Relaxed surfaces of HfInPt2 (Fm-3m)

Miller indices refer to the conventional cell with roughly a = 6.5 Å. A slab's termination, or an adsorbate's site, needn't be the most stable one. Unless it was free, the lattice is the bulk crystal's, which may come from another functional.

A (110) slab (7 Hf, 7 In and 14 Pt atoms), relaxed in PBEsol with the first 12 atoms held:
28
Lattice="4.6292 0 0 0 6.5467 0 0 0 28.8876" pbc="T T F"
Hf 0 0 12.129
Pt 2.315 1.637 12.129
In 0 3.273 12.129
Pt 2.315 4.91 12.129
In 2.315 0 14.444
Pt 0 1.637 14.444
Hf 2.315 3.273 14.444
Pt 0 4.91 14.444
Hf 0 0 16.758
Pt 2.315 1.637 16.758
In 0 3.273 16.758
Pt 2.315 4.91 16.758
In 0 3.273 7.271
Hf 0 0 7.623
Pt 2.315 1.567 7.658
Pt 2.315 4.98 7.658
Pt 0 1.69 9.772
Hf 2.315 3.273 9.767
Pt 0 4.856 9.772
In 2.315 0 9.896
In 2.315 0 18.992
Pt 0 1.69 19.116
Hf 2.315 3.273 19.121
Pt 0 4.856 19.116
Pt 2.315 1.567 21.23
Pt 2.315 4.98 21.23
Hf 0 0 21.264
In 0 3.273 21.617

A (111) slab (8 Hf, 8 In and 16 Pt atoms), relaxed in PBEsol:
32
Lattice="4.6292 0 0 0 8.018 0 0 0 30.1189" pbc="T T F"
In 0 2.582 7.633
Pt 0 5.224 8.649
Pt 2.315 1.351 8.721
Hf 2.315 3.97 9.241
Hf 0 7.928 9.417
Pt 2.315 6.621 10.009
Pt 0 2.497 10.493
In 0 5.282 11.33
In 2.315 1.128 11.377
Pt 2.315 3.88 11.962
Pt 0 7.884 12.421
Hf 2.315 6.477 13.061
Hf 0 2.614 13.201
Pt 2.315 1.046 14.111
Pt 0 5.421 14.271
In 2.315 3.886 14.843
In 0 0.123 15.276
Pt 2.315 6.606 15.848
Pt 0 2.963 16.008
Hf 2.315 1.395 16.917
Hf 0 5.55 17.058
Pt 2.315 4.143 17.697
Pt 0 0.129 18.157
In 0 2.881 18.742
In 2.315 6.745 18.789
Pt 2.315 1.512 19.626
Pt 0 5.406 20.11
Hf 2.315 4.099 20.702
Hf 0 0.039 20.878
Pt 0 2.658 21.398
Pt 2.315 6.803 21.47
In 2.315 1.427 22.486

A (331) slab (14 Hf, 14 In and 28 Pt atoms), relaxed in PBEsol with the first 22 atoms held:
56
Lattice="9.2584 0 0 2.3146 10.0891 0 0 0 25.5134" pbc="T T F"
Pt 2.315 9.027 10.879
Pt 6.944 9.027 10.879
Hf 4.629 7.434 11.255
Hf 9.258 7.434 11.255
Pt 2.315 5.841 11.63
Pt 6.944 5.841 11.63
In 4.629 4.248 12.006
In 9.258 4.248 12.006
Pt 2.315 2.655 12.381
Pt 6.944 2.655 12.381
Hf 4.629 1.062 12.757
Hf 9.258 1.062 12.757
Pt 4.629 9.558 13.132
Pt 9.258 9.558 13.132
In 2.315 7.965 13.508
In 6.944 7.965 13.508
Pt 4.629 6.372 13.883
Pt 9.258 6.372 13.883
Hf 2.315 4.779 14.259
Hf 6.944 4.779 14.259
Pt 4.629 3.186 14.634
Pt 9.258 3.186 14.634
In 4.624 3.083 7.572
Pt 2.367 1.508 8.136
Pt 6.873 1.496 8.142
Hf 4.619 0.037 8.409
Hf 9.253 0.038 8.382
In 2.3 6.872 8.832
In 6.941 6.881 8.8
Pt 9.262 8.545 8.795
Pt 4.613 8.556 8.8
Pt 4.622 5.32 9.417
Pt 9.248 5.339 9.52
Hf 2.319 3.757 9.683
Hf 6.929 3.763 9.675
Pt 9.249 2.318 9.761
Pt 4.633 2.101 10.295
In 2.24 0.568 10.604
In 7.017 0.562 10.606
In 2.389 1.556 14.91
In 6.87 1.562 14.907
Pt 9.254 0.023 15.218
Hf 4.624 8.456 15.83
Hf 9.273 8.451 15.839
Pt 6.953 9.895 15.753
Pt 6.954 6.875 15.994
Pt 2.321 6.893 16.096
Pt 2.331 3.657 16.713
Pt 6.94 3.668 16.719
In 4.644 5.341 16.681
In 9.261 5.332 16.713
Hf 4.634 2.086 17.131
Hf 9.269 2.087 17.104
Pt 2.263 0.616 17.377
Pt 7.014 0.628 17.371
In 2.32 9.13 17.941

A (211) slab (8 Hf, 8 In and 16 Pt atoms), relaxed in PBEsol with the first 16 atoms held:
32
Lattice="4.6292 0 0 0 11.3392 0 0 0 24.3543" pbc="T T F"
Pt 0 0.945 10.173
Hf 0 3.78 10.173
Pt 0 6.615 10.173
In 0 9.449 10.173
Hf 2.315 0 11.509
Pt 2.315 2.835 11.509
In 2.315 5.67 11.509
Pt 2.315 8.504 11.509
In 0 1.89 12.845
Pt 0 4.725 12.845
Hf 0 7.559 12.845
Pt 0 10.394 12.845
Pt 2.315 0.945 14.182
Hf 2.315 3.78 14.182
Pt 2.315 6.615 14.182
In 2.315 9.449 14.182
In 0 5.763 7.42
Hf 0 0.051 7.704
Pt 0 2.971 7.718
Pt 0 8.571 7.688
In 2.315 1.954 8.619
Pt 2.315 10.392 8.56
Hf 2.315 7.598 8.747
Pt 2.315 4.842 8.899
Pt 0 2.718 15.456
Hf 0 11.301 15.608
In 0 5.606 15.735
Pt 0 8.507 15.794
Pt 2.315 4.588 16.637
Hf 2.315 7.508 16.651
Pt 2.315 10.327 16.666
In 2.315 1.797 16.934
